Relaxed surfaces of MnSnO6H6 (R-3)

Miller indices refer to the conventional cell with roughly a = 11.1 Å, c = 13.6 Å. A slab's termination, or an adsorbate's site, needn't be the most stable one. Unless it was free, the lattice is the bulk crystal's, which may come from another functional.

A (10-11) slab (48 H, 8 Mn, 48 O and 8 Sn atoms), relaxed in r2SCAN+rVV10 with the first 47 atoms held:
112
Lattice="7.8336 0 0 0.0545 7.8334 0 0 0 29.8763" pbc="T T F"
H 5.945 4.319 11.377
H 0.707 5.849 11.396
O 5.93 4.361 12.367
O 0.76 5.875 12.38
H 6.036 6.204 12.411
O 6.053 7.189 12.369
O 3.426 5.743 12.453
H 2.438 5.765 12.502
Mn 0.109 3.834 12.976
Sn 4.026 3.834 12.976
Sn 0.136 7.751 12.976
Mn 4.053 7.751 12.976
H 5.614 1.904 13.449
H 2.016 1.465 13.54
O 4.625 1.925 13.498
O 1.999 0.48 13.582
O 7.292 1.793 13.572
O 2.121 3.307 13.585
H 7.345 1.82 14.555
H 2.106 3.349 14.574
O 4.566 4.43 14.881
H 4.524 5.419 14.903
H 7.548 6.104 14.896
O 7.502 7.094 14.866
H 6.409 4.385 14.973
O 7.395 4.427 14.983
O 4.659 7.096 15.012
H 5.642 7.142 14.979
H 2.097 0.326 15.259
H 4.593 1.82 15.341
O 2.134 0.371 16.248
O 4.642 1.803 16.326
H 2.034 2.232 16.297
O 2.008 3.216 16.252
O 7.309 1.919 16.416
H 6.32 1.889 16.468
Sn 0.136 3.807 16.892
Mn 4.053 3.807 16.892
Mn 0.164 7.724 16.892
Sn 4.08 7.724 16.892
H 1.787 5.725 17.317
O 0.797 5.694 17.369
O 6.099 4.398 17.533
H 6.072 5.382 17.488
O 3.465 5.81 17.458
O 5.972 7.243 17.537
H 3.513 5.794 18.444
H 0.045 4.48 6.523
H 5.166 6.529 7.072
O 4.399 7.11 7.138
O 7.257 4.664 7.234
H 2.036 0.031 7.393
H 4.552 1.803 7.486
H 1.974 2.435 8.213
O 2.014 0.324 8.314
O 1.99 3.39 8.403
O 4.519 1.858 8.452
H 6.32 1.942 8.582
O 7.297 1.95 8.651
Sn 0.054 3.908 8.976
Sn 4.01 7.708 8.991
Mn 3.942 3.806 9.169
Mn 0.108 7.832 9.18
H 1.676 5.813 9.524
H 5.945 5.392 9.596
O 0.692 5.814 9.605
O 5.973 4.413 9.666
O 3.408 5.81 9.653
O 5.923 7.296 9.663
H 3.457 5.828 10.638
H 5.936 7.325 10.652
H 2.414 0.514 10.934
O 3.396 0.539 10.876
O 0.611 3.291 10.935
H 1.593 3.314 10.939
O 0.568 0.638 11.113
H 0.495 1.633 11.074
H 3.514 2.19 11.078
O 3.473 3.182 11.102
H 6.022 7.293 18.525
O 3.401 0.56 18.728
H 2.416 0.498 18.762
O 0.741 3.17 18.792
H 1.731 3.233 18.797
O 0.591 0.488 18.94
H 0.551 1.475 18.913
H 3.572 2.28 18.93
O 3.5 3.263 18.951
H 0.784 5.793 19.174
H 6.041 4.294 19.251
O 6.049 4.322 20.239
O 0.836 5.791 20.157
O 3.531 5.748 20.26
H 2.543 5.75 20.314
H 6.084 6.18 20.324
O 6.101 7.163 20.265
Mn 0.208 3.792 20.727
Mn 4.082 7.773 20.675
Sn 4.112 3.832 20.873
Sn 0.226 7.654 20.858
O 4.657 1.86 21.14
H 5.633 1.859 21.224
O 2.1 0.35 21.436
O 7.409 1.788 21.407
H 2.094 1.305 21.629
O 2.144 3.401 21.556
H 7.321 1.731 22.369
H 2.233 3.628 22.492
O 7.589 6.875 22.634
O 4.526 4.339 22.75
H 5.119 5.096 22.813
H 0.52 6.897 23.22

A (11-23) slab (72 H, 12 Mn, 72 O and 12 Sn atoms), relaxed in r2SCAN+rVV10 with the first 78 atoms held:
168
Lattice="7.8336 0 0 0.0545 17.5651 0 0 0 27.707" pbc="T T F"
O 2.121 8.002 11.459
O 3.426 10.687 11.532
O 0.76 10.838 11.525
O 0.604 13.683 11.496
H 2.097 4.588 11.627
H 2.438 10.685 11.586
H 7.345 6.238 11.664
H 6.036 11.118 11.7
H 0.559 14.582 11.911
O 6.044 0.207 11.985
O 6.053 12.019 12.102
H 3.582 15.198 12.21
H 6.017 1.108 12.384
O 0.742 1.44 12.416
H 1.732 1.491 12.383
H 4.593 5.888 12.367
H 2.106 7.599 12.363
O 3.41 1.504 12.549
O 2.134 4.186 12.533
O 0.712 16.122 12.581
H 1.697 16.155 12.609
O 3.54 16.074 12.671
Mn 0.109 3.469 12.895
Sn 4.026 3.469 12.895
Sn 0.136 12.251 12.895
Mn 4.053 12.251 12.895
O 4.566 8.429 13.119
O 4.642 5.434 13.242
H 6.409 8.348 13.182
O 7.395 8.381 13.209
O 5.918 2.751 13.257
H 3.459 1.05 13.423
H 6.32 5.447 13.407
O 7.309 5.498 13.374
H 2.034 5.83 13.407
H 6 16.904 13.427
H 4.524 9.305 13.58
O 2.054 12.484 13.688
O 2.008 6.731 13.805
H 7.548 9.921 13.88
H 0.707 0.7 14.127
H 2.07 13.385 14.09
H 5.955 2.35 14.163
H 5.669 13.818 14.205
O 7.502 10.82 14.294
O 7.347 13.665 14.265
O 4.68 13.816 14.258
O 5.985 16.5 14.332
O 4.659 10.757 14.426
H 5.642 10.813 14.417
Sn 0.136 6.975 14.642
Mn 4.053 6.975 14.642
Mn 0.164 15.757 14.642
Sn 4.08 15.757 14.642
H 2.464 3.137 14.867
O 3.448 3.192 14.858
O 3.426 0.134 15.025
O 0.76 0.284 15.019
O 0.604 3.129 14.989
O 2.176 15.014 14.952
H 2.438 0.131 15.079
H 2.151 11.599 15.12
H 6.036 0.564 15.193
H 7.399 13.25 15.157
H 0.559 4.029 15.404
O 6.099 7.218 15.479
O 6.053 1.465 15.595
H 3.582 4.644 15.703
H 6.072 8.119 15.877
O 0.797 8.452 15.91
H 1.787 8.502 15.877
H 4.647 12.9 15.861
H 2.161 14.61 15.856
O 3.465 8.515 16.042
O 2.188 11.198 16.026
O 0.712 5.569 16.074
H 1.697 5.601 16.102
O 3.54 5.52 16.164
H 4.194 13.882 6.852
H 0.944 4.187 7.298
O 4.268 14.606 7.48
H 7.57 7.116 7.664
H 5.924 4.483 7.985
O 0.548 3.815 8.093
H 1.963 15.02 8.109
O 0.494 6.885 8.211
O 5.844 5.174 8.654
H 3.037 8.605 8.778
O 3.035 12.215 8.88
H 4.531 16.335 8.853
H 0.114 1.565 9.034
O 1.872 14.756 9.035
O 3.77 9.084 9.178
H 3.461 11.412 9.212
Sn 3.904 13.947 9.332
Sn 0.068 5.291 9.356
Mn 4.07 5.25 9.647
Mn 7.798 14.18 9.571
O 5.91 13.368 9.691
O 7.361 1.462 9.792
H 5.932 9.759 9.844
O 4.508 15.993 9.758
H 2.075 16.544 9.822
H 6.229 16.099 9.948
O 7.214 16.069 9.97
O 2.089 5.521 10.096
O 2.065 17.366 10.349
H 7.468 2.983 10.378
H 2.069 6.417 10.505
H 5.917 12.885 10.549
H 0.899 11.29 10.679
O 7.434 3.895 10.802
O 7.325 6.693 10.8
H 5.664 6.83 10.779
O 6.016 9.483 10.768
H 5.537 3.628 10.858
O 4.558 3.685 10.921
O 4.675 6.804 10.872
Sn 0.097 0.023 11.098
Sn 4.031 8.773 11.133
Mn 0.131 8.682 11.213
Mn 4.03 17.48 11.219
H 2.49 13.672 11.372
O 3.464 13.782 11.355
Mn 4.066 1.804 16.296
Mn 0.213 10.484 16.304
Sn 0.174 1.644 16.42
Sn 4.088 10.461 16.421
O 6.071 9.729 16.74
O 4.725 12.425 16.71
H 6.469 15.326 16.706
O 7.446 15.303 16.699
O 4.567 15.492 16.664
O 7.447 12.462 16.794
H 3.498 8.041 16.924
H 6.467 12.405 16.872
H 6.08 6.367 16.96
H 2.13 12.742 16.975
O 2.133 1.872 17.096
H 4.516 16.348 17.109
O 2.139 13.637 17.387
H 7.568 16.988 17.439
O 4.558 3.314 17.663
H 6.032 9.497 17.679
O 7.562 0.315 17.829
H 2.152 2.491 17.838
O 7.354 3.051 17.844
H 5.519 3.24 17.818
O 6.08 5.838 17.795
Mn 0.085 5.053 17.978
Mn 4.078 13.902 18.011
Sn 4.089 5.278 18.143
Sn 0.17 13.937 18.2
O 3.599 7.268 18.377
O 3.774 10.386 18.379
H 7.323 2.504 18.643
O 2.005 4.786 18.619
H 3.716 9.475 18.694
H 2.713 7.295 18.756
O 5.906 14.045 18.856
H 0.695 16.239 19.103
O 0.997 15.348 19.321
H 2.144 4.559 19.549
O 0.302 12.483 19.558
H 6.018 13.528 19.666
O 4.401 4.887 20.072
H 0.848 12.776 20.294
H 4.571 5.709 20.544
